Relaxed crystal structures

InF3 (R-3c), no spin, relaxed in r2SCAN:
{"group": "R-3c", "cell": {"a": 5.294, "c": 14.589}, "sites": [["In", "6b", 0, 0, 0], ["F", "18e", 0.6337, 0, 0.25]]}
